Relaxed structures from a DFT study of an adlayer of CO on Si-terminated TiSi(210) (axes b < c < a)

They can include metastable forms and reference structures, such as a clean host or a free molecule. Learned potentials proposed many of the starting structures, and made any amorphous part.

A slab (C6O6Si32Ti32), relaxed in rev-vdW-DF2 with the first 36 atoms held:
76
Lattice="10.9641 0 0 -4.5495 8.8918 0 0 0 25" pbc="T T F"
Si -0.157 1.901 6
Si 4.657 3.206 6
Si -2.432 6.347 6
Si 2.382 7.652 6
Ti 2.087 3.151 6.142
Ti 6.984 4.295 6.142
Ti -0.188 7.597 6.142
Ti 4.709 8.741 6.142
Ti 1.447 0.019 6.636
Ti 6.344 1.162 6.636
Ti -0.828 4.465 6.636
Ti 4.069 5.608 6.636
Si 3.774 1.107 6.778
Si 8.588 2.413 6.778
Si 1.499 5.553 6.778
Si 6.313 6.859 6.778
Si 8.401 0.67 8.426
Si 2.251 1.975 8.426
Si 6.126 5.116 8.426
Si -0.024 6.421 8.426
Ti -0.319 1.92 8.568
Ti 4.578 3.064 8.568
Ti -2.594 6.366 8.568
Ti 2.303 7.51 8.568
Ti 7.73 3.234 9.062
Ti 1.663 4.377 9.062
Ti 5.455 7.68 9.062
Ti -0.612 8.823 9.062
Si 6.182 1.181 9.204
Si -0.907 4.322 9.204
Si 3.907 5.627 9.204
Si -3.182 8.768 9.204
Si -0.155 0.744 10.852
Si 3.72 3.885 10.852
Si -2.43 5.19 10.852
Si 1.445 8.331 10.852
Ti 8.234 0.705 11.015
Ti 2.173 1.823 11.029
Ti 5.958 5.122 11.026
Ti -0.106 6.268 11.037
Ti 5.322 1.992 11.5
Ti -0.738 3.154 11.487
Ti 3.052 6.446 11.499
Ti -3.019 7.591 11.5
Si 7.63 3.128 11.647
Si 1.524 4.342 11.64
Si 5.353 7.582 11.617
Si -0.761 8.788 11.629
Ti 3.601 3.918 13.436
Ti -2.513 5.091 13.418
Ti 1.323 8.363 13.351
Si 3.882 8.372 13.415
Ti -0.229 0.624 13.454
Si 1.337 2.709 13.501
Si 6.178 3.909 13.498
Si -0.939 7.171 13.513
Ti 2.97 0.815 13.835
Ti 0.706 5.312 13.831
Ti 5.604 6.374 13.793
Ti 7.976 1.919 13.869
Si -0.875 3.296 14.115
Si 2.985 6.329 14.139
Si -3.178 7.636 14.127
Si 5.301 1.819 14.177
C 9.395 1.321 15.148
C 3.506 3.913 15.519
C 8.249 4.989 15.488
O 10.331 0.774 15.708
C 2.461 0.887 15.881
C 0.394 5.689 15.88
C 5.402 6.647 15.873
O 8.14 4.917 16.636
O 3.451 3.91 16.673
O 2.195 0.94 16.996
O 0.227 5.902 16.995
O 5.297 6.786 17.007

A slab (C6O6Si32Ti32), relaxed in rev-vdW-DF2 with the first 36 atoms held:
76
Lattice="10.9641 0 0 -4.5495 8.8918 0 0 0 25" pbc="T T F"
Si -0.157 1.901 6
Si 4.657 3.206 6
Si -2.432 6.347 6
Si 2.382 7.652 6
Ti 2.087 3.151 6.142
Ti 6.984 4.295 6.142
Ti -0.188 7.597 6.142
Ti 4.709 8.741 6.142
Ti 1.447 0.019 6.636
Ti 6.344 1.162 6.636
Ti -0.828 4.465 6.636
Ti 4.069 5.608 6.636
Si 3.774 1.107 6.778
Si 8.588 2.413 6.778
Si 1.499 5.553 6.778
Si 6.313 6.859 6.778
Si 8.401 0.67 8.426
Si 2.251 1.975 8.426
Si 6.126 5.116 8.426
Si -0.024 6.421 8.426
Ti -0.319 1.92 8.568
Ti 4.578 3.064 8.568
Ti -2.594 6.366 8.568
Ti 2.303 7.51 8.568
Ti 7.73 3.234 9.062
Ti 1.663 4.377 9.062
Ti 5.455 7.68 9.062
Ti -0.612 8.823 9.062
Si 6.182 1.181 9.204
Si -0.907 4.322 9.204
Si 3.907 5.627 9.204
Si -3.182 8.768 9.204
Si -0.155 0.744 10.852
Si 3.72 3.885 10.852
Si -2.43 5.19 10.852
Si 1.445 8.331 10.852
Ti 8.227 0.699 11.027
Ti 2.175 1.823 11.031
Ti 5.956 5.132 11.023
Ti -0.11 6.269 11.037
Ti 5.331 1.996 11.503
Ti -0.738 3.148 11.505
Ti 3.051 6.451 11.504
Ti -3.015 7.592 11.502
Si 7.623 3.142 11.635
Si 1.526 4.345 11.638
Si 5.348 7.584 11.632
Si -0.755 8.786 11.635
Ti -0.215 0.652 13.352
Ti 3.596 3.923 13.439
Ti -2.49 5.066 13.438
Ti 1.327 8.351 13.352
Si 1.334 2.709 13.5
Si 6.176 3.911 13.495
Si -0.948 7.171 13.529
Si 3.911 8.397 13.488
Ti 2.95 0.814 13.839
Ti 7.898 1.902 13.822
Ti 0.679 5.285 13.817
Ti 5.599 6.378 13.818
Si 2.964 6.331 14.136
Si -3.201 7.654 14.132
Si 5.275 1.818 14.159
Si -0.882 3.163 14.157
C 3.523 3.927 15.523
C 8.245 4.947 15.505
C 7.934 1.318 15.844
C 2.386 0.962 15.861
C 0.436 5.419 15.91
C 5.375 6.687 15.894
O 3.481 3.927 16.677
O 8.123 4.881 16.652
O 7.965 0.988 16.944
O 2.071 1.059 16.962
O 0.318 5.492 17.049
O 5.26 6.864 17.023

A slab (C6O6Si32Ti32), relaxed in rev-vdW-DF2 with the first 36 atoms held:
76
Lattice="10.9641 0 0 -4.5495 8.8918 0 0 0 25" pbc="T T F"
Si -0.157 1.901 6
Si 4.657 3.206 6
Si -2.432 6.347 6
Si 2.382 7.652 6
Ti 2.087 3.151 6.142
Ti 6.984 4.295 6.142
Ti -0.188 7.597 6.142
Ti 4.709 8.741 6.142
Ti 1.447 0.019 6.636
Ti 6.344 1.162 6.636
Ti -0.828 4.465 6.636
Ti 4.069 5.608 6.636
Si 3.774 1.107 6.778
Si 8.588 2.413 6.778
Si 1.499 5.553 6.778
Si 6.313 6.859 6.778
Si 8.401 0.67 8.426
Si 2.251 1.975 8.426
Si 6.126 5.116 8.426
Si -0.024 6.421 8.426
Ti -0.319 1.92 8.568
Ti 4.578 3.064 8.568
Ti -2.594 6.366 8.568
Ti 2.303 7.51 8.568
Ti 7.73 3.234 9.062
Ti 1.663 4.377 9.062
Ti 5.455 7.68 9.062
Ti -0.612 8.823 9.062
Si 6.182 1.181 9.204
Si -0.907 4.322 9.204
Si 3.907 5.627 9.204
Si -3.182 8.768 9.204
Si -0.155 0.744 10.852
Si 3.72 3.885 10.852
Si -2.43 5.19 10.852
Si 1.445 8.331 10.852
Ti 8.231 0.702 11.023
Ti 2.18 1.818 11.02
Ti 5.96 5.131 11.02
Ti -0.112 6.28 11.028
Ti 5.331 1.998 11.484
Ti -0.74 3.156 11.478
Ti 3.052 6.44 11.493
Ti -3.023 7.591 11.498
Si 1.525 4.345 11.62
Si 5.35 7.58 11.61
Si -0.76 8.804 11.65
Si 7.627 3.131 11.652
Si 1.307 2.697 13.427
Ti -2.503 5.11 13.416
Ti 1.322 8.334 13.424
Si 3.897 8.348 13.421
Ti -0.235 0.621 13.46
Ti 3.586 3.891 13.452
Si 6.187 3.934 13.515
Si -0.96 7.182 13.51
Ti 0.711 5.287 13.793
Ti 5.621 6.379 13.789
Ti 3.029 0.903 13.878
Ti 8.008 1.912 13.863
Si 5.386 1.812 14.128
Si -0.878 3.298 14.092
Si 3.008 6.284 14.119
Si -3.168 7.676 14.168
C 9.378 1.291 15.197
C 3.329 2.411 15.17
C 8.374 5.049 15.5
C 1.27 8.288 15.512
O 3.446 3.488 15.724
O 10.3 0.764 15.78
C 0.798 5.067 15.89
C 5.384 6.366 15.888
O 8.327 5.002 16.653
O 1.226 8.26 16.665
O 0.842 4.949 17.03
O 5.266 6.364 17.028

A slab (C6O6Si32Ti32), relaxed in rev-vdW-DF2 with the first 36 atoms held:
76
Lattice="10.9641 0 0 -4.5495 8.8918 0 0 0 25" pbc="T T F"
Si -0.157 1.901 6
Si 4.657 3.206 6
Si -2.432 6.347 6
Si 2.382 7.652 6
Ti 2.087 3.151 6.142
Ti 6.984 4.295 6.142
Ti -0.188 7.597 6.142
Ti 4.709 8.741 6.142
Ti 1.447 0.019 6.636
Ti 6.344 1.162 6.636
Ti -0.828 4.465 6.636
Ti 4.069 5.608 6.636
Si 3.774 1.107 6.778
Si 8.588 2.413 6.778
Si 1.499 5.553 6.778
Si 6.313 6.859 6.778
Si 8.401 0.67 8.426
Si 2.251 1.975 8.426
Si 6.126 5.116 8.426
Si -0.024 6.421 8.426
Ti -0.319 1.92 8.568
Ti 4.578 3.064 8.568
Ti -2.594 6.366 8.568
Ti 2.303 7.51 8.568
Ti 7.73 3.234 9.062
Ti 1.663 4.377 9.062
Ti 5.455 7.68 9.062
Ti -0.612 8.823 9.062
Si 6.182 1.181 9.204
Si -0.907 4.322 9.204
Si 3.907 5.627 9.204
Si -3.182 8.768 9.204
Si -0.155 0.744 10.852
Si 3.72 3.885 10.852
Si -2.43 5.19 10.852
Si 1.445 8.331 10.852
Ti 8.233 0.692 11.009
Ti 2.16 1.838 11.025
Ti 5.96 5.141 11.02
Ti -0.109 6.268 11.02
Ti 5.323 1.988 11.493
Ti -0.724 3.154 11.458
Ti 3.064 6.446 11.491
Ti -3.008 7.591 11.469
Si 7.647 3.109 11.635
Si 5.375 7.562 11.647
Si -0.756 8.79 11.607
Si 1.523 4.373 11.663
Ti 3.602 3.891 13.427
Si 6.156 3.867 13.358
Si -0.973 7.156 13.442
Si 3.871 8.332 13.366
Ti 1.296 8.393 13.405
Ti -0.296 0.68 13.488
Si 1.334 2.699 13.463
Ti -2.574 5.103 13.479
Ti 2.997 0.841 13.778
Ti 7.885 1.908 13.912
Ti 5.659 6.35 13.907
Si -0.906 3.262 14.04
Ti 0.757 5.327 13.975
Si -3.153 7.743 14.078
Si 5.279 1.85 14.175
Si 3.094 6.268 14.168
C 9.521 0.989 15.116
C 7.262 5.404 15.124
C 1.031 6.934 15.139
C 3.744 3.871 15.512
O 1.147 7.958 15.764
C 3.041 0.71 15.888
O 8.578 1.214 15.865
C 0.72 4.44 15.859
O 6.329 5.648 15.876
O 3.818 3.861 16.664
O 0.736 4.02 16.931
O 3.078 0.635 17.031

A slab (C8O8Si32Ti32), relaxed in rev-vdW-DF2 with the first 36 atoms held:
80
Lattice="10.9641 0 0 -4.5495 8.8918 0 0 0 25" pbc="T T F"
Si -0.157 1.901 6
Si 4.657 3.206 6
Si -2.432 6.347 6
Si 2.382 7.652 6
Ti 2.087 3.151 6.142
Ti 6.984 4.295 6.142
Ti -0.188 7.597 6.142
Ti 4.709 8.741 6.142
Ti 1.447 0.019 6.636
Ti 6.344 1.162 6.636
Ti -0.828 4.465 6.636
Ti 4.069 5.608 6.636
Si 3.774 1.107 6.778
Si 8.588 2.413 6.778
Si 1.499 5.553 6.778
Si 6.313 6.859 6.778
Si 8.401 0.67 8.426
Si 2.251 1.975 8.426
Si 6.126 5.116 8.426
Si -0.024 6.421 8.426
Ti -0.319 1.92 8.568
Ti 4.578 3.064 8.568
Ti -2.594 6.366 8.568
Ti 2.303 7.51 8.568
Ti 7.73 3.234 9.062
Ti 1.663 4.377 9.062
Ti 5.455 7.68 9.062
Ti -0.612 8.823 9.062
Si 6.182 1.181 9.204
Si -0.907 4.322 9.204
Si 3.907 5.627 9.204
Si -3.182 8.768 9.204
Si -0.155 0.744 10.852
Si 3.72 3.885 10.852
Si -2.43 5.19 10.852
Si 1.445 8.331 10.852
Ti 8.229 0.693 11.021
Ti 2.168 1.823 11.012
Ti 5.961 5.124 11.024
Ti -0.11 6.282 11.028
Ti 5.347 2.004 11.486
Ti -0.734 3.151 11.494
Ti 3.048 6.44 11.496
Ti -3.016 7.609 11.491
Si 1.524 4.346 11.617
Si 5.349 7.577 11.604
Si 7.649 3.124 11.672
Si -0.754 8.822 11.658
Ti -0.199 0.605 13.403
Si 1.311 2.7 13.435
Ti 3.596 3.928 13.421
Ti -2.495 5.121 13.442
Si -0.941 7.159 13.446
Ti 1.33 8.332 13.43
Si 3.903 8.351 13.417
Si 6.178 3.959 13.462
Ti 0.718 5.287 13.795
Ti 5.589 6.364 13.79
Ti 3.006 0.859 13.982
Ti 7.989 1.938 13.984
Si 5.334 1.814 14.075
Si -0.864 3.304 14.131
Si 3.008 6.292 14.122
Si -3.207 7.626 14.094
C 3.275 2.469 15.148
C 9.431 1.196 15.166
C -2.465 5.237 15.526
C 1.429 8.322 15.516
O 10.313 0.689 15.807
O 3.387 3.494 15.773
C 7.255 2.451 15.862
C 0.821 5.179 15.9
C 5.405 6.191 15.889
C -1.636 8.865 15.866
O -2.435 5.303 16.678
O 1.483 8.32 16.67
O 6.92 2.703 16.935
O -1.633 8.453 16.942
O 0.871 5.124 17.044
O 5.315 6.1 17.028

A slab (C8O8Si32Ti32), relaxed in rev-vdW-DF2 with the first 36 atoms held:
80
Lattice="10.9641 0 0 -4.5495 8.8918 0 0 0 25" pbc="T T F"
Si -0.157 1.901 6
Si 4.657 3.206 6
Si -2.432 6.347 6
Si 2.382 7.652 6
Ti 2.087 3.151 6.142
Ti 6.984 4.295 6.142
Ti -0.188 7.597 6.142
Ti 4.709 8.741 6.142
Ti 1.447 0.019 6.636
Ti 6.344 1.162 6.636
Ti -0.828 4.465 6.636
Ti 4.069 5.608 6.636
Si 3.774 1.107 6.778
Si 8.588 2.413 6.778
Si 1.499 5.553 6.778
Si 6.313 6.859 6.778
Si 8.401 0.67 8.426
Si 2.251 1.975 8.426
Si 6.126 5.116 8.426
Si -0.024 6.421 8.426
Ti -0.319 1.92 8.568
Ti 4.578 3.064 8.568
Ti -2.594 6.366 8.568
Ti 2.303 7.51 8.568
Ti 7.73 3.234 9.062
Ti 1.663 4.377 9.062
Ti 5.455 7.68 9.062
Ti -0.612 8.823 9.062
Si 6.182 1.181 9.204
Si -0.907 4.322 9.204
Si 3.907 5.627 9.204
Si -3.182 8.768 9.204
Si -0.155 0.744 10.852
Si 3.72 3.885 10.852
Si -2.43 5.19 10.852
Si 1.445 8.331 10.852
Ti 8.226 0.694 11.026
Ti 2.169 1.819 11.027
Ti 5.951 5.14 11.027
Ti -0.105 6.265 11.027
Ti 5.328 1.998 11.494
Ti -0.742 3.149 11.494
Ti 3.053 6.444 11.495
Ti -3.017 7.595 11.495
Si 7.618 3.144 11.636
Si 1.524 4.337 11.635
Si 5.342 7.59 11.636
Si -0.751 8.783 11.634
Ti -0.235 0.632 13.443
Ti 3.585 3.893 13.444
Ti -2.506 5.078 13.444
Ti 1.308 8.339 13.444
Si 1.312 2.707 13.489
Si 6.17 3.926 13.485
Si -0.964 7.154 13.487
Si 3.893 8.37 13.484
Ti 2.939 0.805 13.811
Ti 7.857 1.913 13.811
Ti 0.666 5.251 13.81
Ti 5.583 6.358 13.809
Si 5.245 1.845 14.111
Si -0.917 3.18 14.114
Si 2.972 6.291 14.116
Si -3.193 7.627 14.114
C 10.581 0.588 15.523
C 3.501 3.815 15.527
C 8.359 5.056 15.527
C 1.202 8.267 15.527
C 2.784 0.702 15.913
C 7.648 1.925 15.911
C 0.566 5.124 15.914
C 5.424 6.32 15.913
O 10.507 0.563 16.675
O 3.458 3.778 16.681
O 8.311 5.044 16.681
O 1.145 8.233 16.68
O 2.715 0.643 17.056
O 7.541 1.945 17.053
O 0.526 5.049 17.058
O 5.345 6.31 17.057

A slab (C8O8Si32Ti32), relaxed in rev-vdW-DF2 with the first 36 atoms held:
80
Lattice="10.9641 0 0 -4.5495 8.8918 0 0 0 25" pbc="T T F"
Si -0.157 1.901 6
Si 4.657 3.206 6
Si -2.432 6.347 6
Si 2.382 7.652 6
Ti 2.087 3.151 6.142
Ti 6.984 4.295 6.142
Ti -0.188 7.597 6.142
Ti 4.709 8.741 6.142
Ti 1.447 0.019 6.636
Ti 6.344 1.162 6.636
Ti -0.828 4.465 6.636
Ti 4.069 5.608 6.636
Si 3.774 1.107 6.778
Si 8.588 2.413 6.778
Si 1.499 5.553 6.778
Si 6.313 6.859 6.778
Si 8.401 0.67 8.426
Si 2.251 1.975 8.426
Si 6.126 5.116 8.426
Si -0.024 6.421 8.426
Ti -0.319 1.92 8.568
Ti 4.578 3.064 8.568
Ti -2.594 6.366 8.568
Ti 2.303 7.51 8.568
Ti 7.73 3.234 9.062
Ti 1.663 4.377 9.062
Ti 5.455 7.68 9.062
Ti -0.612 8.823 9.062
Si 6.182 1.181 9.204
Si -0.907 4.322 9.204
Si 3.907 5.627 9.204
Si -3.182 8.768 9.204
Si -0.155 0.744 10.852
Si 3.72 3.885 10.852
Si -2.43 5.19 10.852
Si 1.445 8.331 10.852
Ti 8.23 0.695 11.026
Ti 2.161 1.834 11.023
Ti 5.958 5.14 11.03
Ti -0.108 6.264 11.017
Ti 5.324 1.993 11.499
Ti -0.734 3.161 11.485
Ti 3.061 6.451 11.499
Ti -3.018 7.593 11.492
Si 7.618 3.138 11.628
Si 5.346 7.591 11.643
Si -0.754 8.79 11.614
Si 1.524 4.372 11.661
Si 1.335 2.696 13.44
Ti 3.609 3.877 13.43
Ti -2.494 5.064 13.438
Si -0.97 7.148 13.422
Ti 1.309 8.372 13.412
Ti -0.211 0.642 13.452
Si 6.186 3.919 13.487
Si 3.906 8.386 13.504
Ti 2.964 0.8 13.799
Ti 7.854 1.903 13.813
Ti 5.639 6.364 13.812
Ti 0.739 5.301 13.978
Si 5.26 1.841 14.119
Si -0.925 3.155 14.077
Si 3.085 6.255 14.125
Si -3.167 7.637 14.121
C 1.032 6.905 15.143
C -0.254 0.643 15.54
C 3.687 3.81 15.514
C 8.413 4.979 15.524
C 0.665 4.385 15.847
O 1.132 7.928 15.774
C 3.04 0.607 15.902
C 7.638 1.552 15.88
C 5.577 6.395 15.921
O -0.271 0.649 16.693
O 3.735 3.78 16.668
O 8.377 4.925 16.677
O 0.664 3.96 16.918
O 3.078 0.506 17.043
O 7.536 1.366 17.008
O 5.543 6.423 17.066

A slab (C8O8Si32Ti32), relaxed in rev-vdW-DF2 with the first 36 atoms held:
80
Lattice="10.9641 0 0 -4.5495 8.8918 0 0 0 25" pbc="T T F"
Si -0.157 1.901 6
Si 4.657 3.206 6
Si -2.432 6.347 6
Si 2.382 7.652 6
Ti 2.087 3.151 6.142
Ti 6.984 4.295 6.142
Ti -0.188 7.597 6.142
Ti 4.709 8.741 6.142
Ti 1.447 0.019 6.636
Ti 6.344 1.162 6.636
Ti -0.828 4.465 6.636
Ti 4.069 5.608 6.636
Si 3.774 1.107 6.778
Si 8.588 2.413 6.778
Si 1.499 5.553 6.778
Si 6.313 6.859 6.778
Si 8.401 0.67 8.426
Si 2.251 1.975 8.426
Si 6.126 5.116 8.426
Si -0.024 6.421 8.426
Ti -0.319 1.92 8.568
Ti 4.578 3.064 8.568
Ti -2.594 6.366 8.568
Ti 2.303 7.51 8.568
Ti 7.73 3.234 9.062
Ti 1.663 4.377 9.062
Ti 5.455 7.68 9.062
Ti -0.612 8.823 9.062
Si 6.182 1.181 9.204
Si -0.907 4.322 9.204
Si 3.907 5.627 9.204
Si -3.182 8.768 9.204
Si -0.155 0.744 10.852
Si 3.72 3.885 10.852
Si -2.43 5.19 10.852
Si 1.445 8.331 10.852
Ti 8.229 0.695 11.026
Ti 2.161 1.834 11.024
Ti 5.957 5.141 11.029
Ti -0.108 6.265 11.017
Ti 5.324 1.993 11.499
Ti -0.735 3.161 11.485
Ti 3.061 6.451 11.499
Ti -3.019 7.593 11.493
Si 7.617 3.138 11.628
Si 5.345 7.591 11.644
Si -0.754 8.79 11.615
Si 1.524 4.373 11.661
Si 1.333 2.697 13.441
Ti 3.607 3.878 13.43
Ti -2.498 5.066 13.438
Si -0.972 7.149 13.422
Ti 1.307 8.373 13.412
Ti -0.213 0.644 13.453
Si 6.184 3.92 13.485
Si 3.904 8.388 13.504
Ti 2.962 0.801 13.799
Ti 7.852 1.905 13.813
Ti 5.637 6.365 13.814
Ti 0.737 5.303 13.978
Si 5.258 1.841 14.118
Si -0.928 3.157 14.076
Si 3.082 6.256 14.123
Si -3.17 7.639 14.122
C 1.03 6.906 15.143
C -0.259 0.656 15.54
C 3.684 3.813 15.515
C 8.391 4.978 15.523
C 0.656 4.389 15.848
O 1.13 7.928 15.776
C 3.033 0.611 15.902
C 7.626 1.585 15.884
C 5.551 6.423 15.921
O -0.277 0.669 16.694
O 3.731 3.785 16.669
O 8.344 4.923 16.675
O 0.651 3.966 16.92
O 3.068 0.512 17.044
O 7.517 1.421 17.015
O 5.502 6.468 17.066

A slab (C9O9Si32Ti32), relaxed in rev-vdW-DF2 with the first 36 atoms held:
82
Lattice="10.9641 0 0 -4.5495 8.8918 0 0 0 25" pbc="T T F"
Si -0.157 1.901 6
Si 4.657 3.206 6
Si -2.432 6.347 6
Si 2.382 7.652 6
Ti 2.087 3.151 6.142
Ti 6.984 4.295 6.142
Ti -0.188 7.597 6.142
Ti 4.709 8.741 6.142
Ti 1.447 0.019 6.636
Ti 6.344 1.162 6.636
Ti -0.828 4.465 6.636
Ti 4.069 5.608 6.636
Si 3.774 1.107 6.778
Si 8.588 2.413 6.778
Si 1.499 5.553 6.778
Si 6.313 6.859 6.778
Si 8.401 0.67 8.426
Si 2.251 1.975 8.426
Si 6.126 5.116 8.426
Si -0.024 6.421 8.426
Ti -0.319 1.92 8.568
Ti 4.578 3.064 8.568
Ti -2.594 6.366 8.568
Ti 2.303 7.51 8.568
Ti 7.73 3.234 9.062
Ti 1.663 4.377 9.062
Ti 5.455 7.68 9.062
Ti -0.612 8.823 9.062
Si 6.182 1.181 9.204
Si -0.907 4.322 9.204
Si 3.907 5.627 9.204
Si -3.182 8.768 9.204
Si -0.155 0.744 10.852
Si 3.72 3.885 10.852
Si -2.43 5.19 10.852
Si 1.445 8.331 10.852
Ti 8.232 0.686 11.015
Ti 2.168 1.833 11.016
Ti 5.961 5.122 11.004
Ti -0.116 6.277 11.045
Ti 5.338 2.002 11.47
Ti -0.728 3.159 11.498
Ti 3.055 6.443 11.507
Ti -3.014 7.607 11.484
Si 5.357 7.57 11.599
Si 7.649 3.117 11.658
Si 1.518 4.38 11.654
Si -0.753 8.824 11.652
Ti -0.191 0.593 13.413
Si 1.312 2.663 13.389
Ti 3.602 3.932 13.416
Si 6.175 3.962 13.41
Ti -2.526 5.112 13.43
Si -0.929 7.162 13.442
Ti 1.358 8.339 13.428
Si 3.913 8.346 13.401
Ti 5.607 6.371 13.789
Ti 3.02 0.868 13.987
Si 5.373 1.795 14.045
Ti 7.977 1.928 13.97
Ti 0.716 5.232 14.03
Si -0.904 3.277 14.118
Si -3.181 7.609 14.075
Si 3.024 6.299 14.152
C 9.438 1.217 15.141
C 3.628 2.442 15.077
C 8.199 5.164 15.494
C 1.609 8.495 15.492
O 3.783 3.481 15.704
C 1.091 4.1 15.712
C -0.028 6.204 15.709
O 10.33 0.708 15.774
C 7.234 2.41 15.849
C 2.528 0.304 15.94
C 5.333 6.46 15.883
O 8.103 5.207 16.644
O 1.736 8.564 16.64
O 1.204 3.542 16.72
O -0.374 6.614 16.73
O 6.883 2.617 16.926
O 2.289 0.111 17.047
O 5.193 6.526 17.019

A slab (C9O9Si32Ti32), relaxed in rev-vdW-DF2 with the first 36 atoms held:
82
Lattice="10.9641 0 0 -4.5495 8.8918 0 0 0 25" pbc="T T F"
Si -0.157 1.901 6
Si 4.657 3.206 6
Si -2.432 6.347 6
Si 2.382 7.652 6
Ti 2.087 3.151 6.142
Ti 6.984 4.295 6.142
Ti -0.188 7.597 6.142
Ti 4.709 8.741 6.142
Ti 1.447 0.019 6.636
Ti 6.344 1.162 6.636
Ti -0.828 4.465 6.636
Ti 4.069 5.608 6.636
Si 3.774 1.107 6.778
Si 8.588 2.413 6.778
Si 1.499 5.553 6.778
Si 6.313 6.859 6.778
Si 8.401 0.67 8.426
Si 2.251 1.975 8.426
Si 6.126 5.116 8.426
Si -0.024 6.421 8.426
Ti -0.319 1.92 8.568
Ti 4.578 3.064 8.568
Ti -2.594 6.366 8.568
Ti 2.303 7.51 8.568
Ti 7.73 3.234 9.062
Ti 1.663 4.377 9.062
Ti 5.455 7.68 9.062
Ti -0.612 8.823 9.062
Si 6.182 1.181 9.204
Si -0.907 4.322 9.204
Si 3.907 5.627 9.204
Si -3.182 8.768 9.204
Si -0.155 0.744 10.852
Si 3.72 3.885 10.852
Si -2.43 5.19 10.852
Si 1.445 8.331 10.852
Ti 8.228 0.69 11.024
Ti 2.167 1.832 11.022
Ti 5.955 5.141 11.011
Ti -0.107 6.263 11.024
Ti 5.321 1.997 11.483
Ti -0.731 3.158 11.501
Ti 3.058 6.452 11.497
Ti -3.016 7.59 11.486
Si 7.625 3.137 11.616
Si 5.352 7.583 11.635
Si -0.752 8.795 11.621
Si 1.521 4.379 11.675
Si 1.322 2.687 13.427
Si 6.172 3.909 13.423
Ti -2.538 5.065 13.444
Si -0.956 7.155 13.415
Ti 1.332 8.358 13.448
Ti -0.213 0.63 13.45
Ti 3.616 3.895 13.454
Si 3.913 8.367 13.472
Ti 2.947 0.802 13.806
Ti 7.849 1.896 13.783
Ti 5.592 6.359 13.813
Ti 0.637 5.217 14.039
Si 5.254 1.845 14.092
Si -0.945 3.148 14.112
Si 2.974 6.295 14.123
Si -3.171 7.619 14.113
C -0.149 0.732 15.534
C 4.024 3.902 15.5
C 8.006 4.955 15.475
C 1.477 8.438 15.527
C 1.139 4.154 15.739
C -0.259 6.125 15.682
C 3.062 0.819 15.918
C 7.919 1.911 15.888
C 5.312 6.731 15.869
O 4.246 3.896 16.635
O 7.795 4.904 16.611
O -0.112 0.793 16.686
O -0.668 6.539 16.679
O 1.553 8.472 16.679
O 1.312 3.629 16.755
O 7.962 1.924 17.033
O 5.157 6.933 16.988
O 3.143 0.82 17.061

A slab (C9O9Si32Ti32), relaxed in rev-vdW-DF2 with the first 36 atoms held:
82
Lattice="10.9641 0 0 -4.5495 8.8918 0 0 0 25" pbc="T T F"
Si -0.157 1.901 6
Si 4.657 3.206 6
Si -2.432 6.347 6
Si 2.382 7.652 6
Ti 2.087 3.151 6.142
Ti 6.984 4.295 6.142
Ti -0.188 7.597 6.142
Ti 4.709 8.741 6.142
Ti 1.447 0.019 6.636
Ti 6.344 1.162 6.636
Ti -0.828 4.465 6.636
Ti 4.069 5.608 6.636
Si 3.774 1.107 6.778
Si 8.588 2.413 6.778
Si 1.499 5.553 6.778
Si 6.313 6.859 6.778
Si 8.401 0.67 8.426
Si 2.251 1.975 8.426
Si 6.126 5.116 8.426
Si -0.024 6.421 8.426
Ti -0.319 1.92 8.568
Ti 4.578 3.064 8.568
Ti -2.594 6.366 8.568
Ti 2.303 7.51 8.568
Ti 7.73 3.234 9.062
Ti 1.663 4.377 9.062
Ti 5.455 7.68 9.062
Ti -0.612 8.823 9.062
Si 6.182 1.181 9.204
Si -0.907 4.322 9.204
Si 3.907 5.627 9.204
Si -3.182 8.768 9.204
Si -0.155 0.744 10.852
Si 3.72 3.885 10.852
Si -2.43 5.19 10.852
Si 1.445 8.331 10.852
Ti 8.238 0.687 11.018
Ti 2.162 1.835 11.013
Ti 5.954 5.141 11.029
Ti -0.109 6.27 11.013
Ti 5.322 1.996 11.495
Ti -0.741 3.154 11.477
Ti 3.071 6.451 11.499
Ti -3.013 7.594 11.498
Si 7.625 3.132 11.616
Si 1.521 4.377 11.647
Si -0.755 8.8 11.608
Si 5.374 7.565 11.68
Si 1.323 2.699 13.405
Ti 3.581 3.85 13.425
Si 6.189 3.923 13.42
Ti -2.46 5.08 13.446
Si -0.971 7.167 13.405
Ti 1.304 8.385 13.413
Si 3.88 8.406 13.436
Ti -0.204 0.657 13.464
Ti 2.97 0.809 13.799
Ti 7.852 1.914 13.806
Ti 0.718 5.301 13.956
Ti 5.597 6.368 14.039
Si 5.269 1.857 14.121
Si -0.93 3.156 14.062
Si 3.043 6.237 14.103
Si -3.161 7.644 14.14
C 1.086 6.895 15.114
C 0.006 0.923 15.523
C 3.452 3.624 15.485
C -2.219 5.196 15.514
C 5.929 5.146 15.689
C 4.953 7.34 15.748
C 0.635 4.442 15.847
O 1.203 7.917 15.754
C 3.175 0.458 15.866
C 7.792 1.79 15.921
O 3.404 3.517 16.635
O 0.12 1.072 16.663
O 6.057 4.584 16.689
O -2.11 5.265 16.662
O 4.595 7.753 16.768
O 0.606 4.073 16.936
O 3.268 0.278 16.995
O 7.772 1.76 17.065
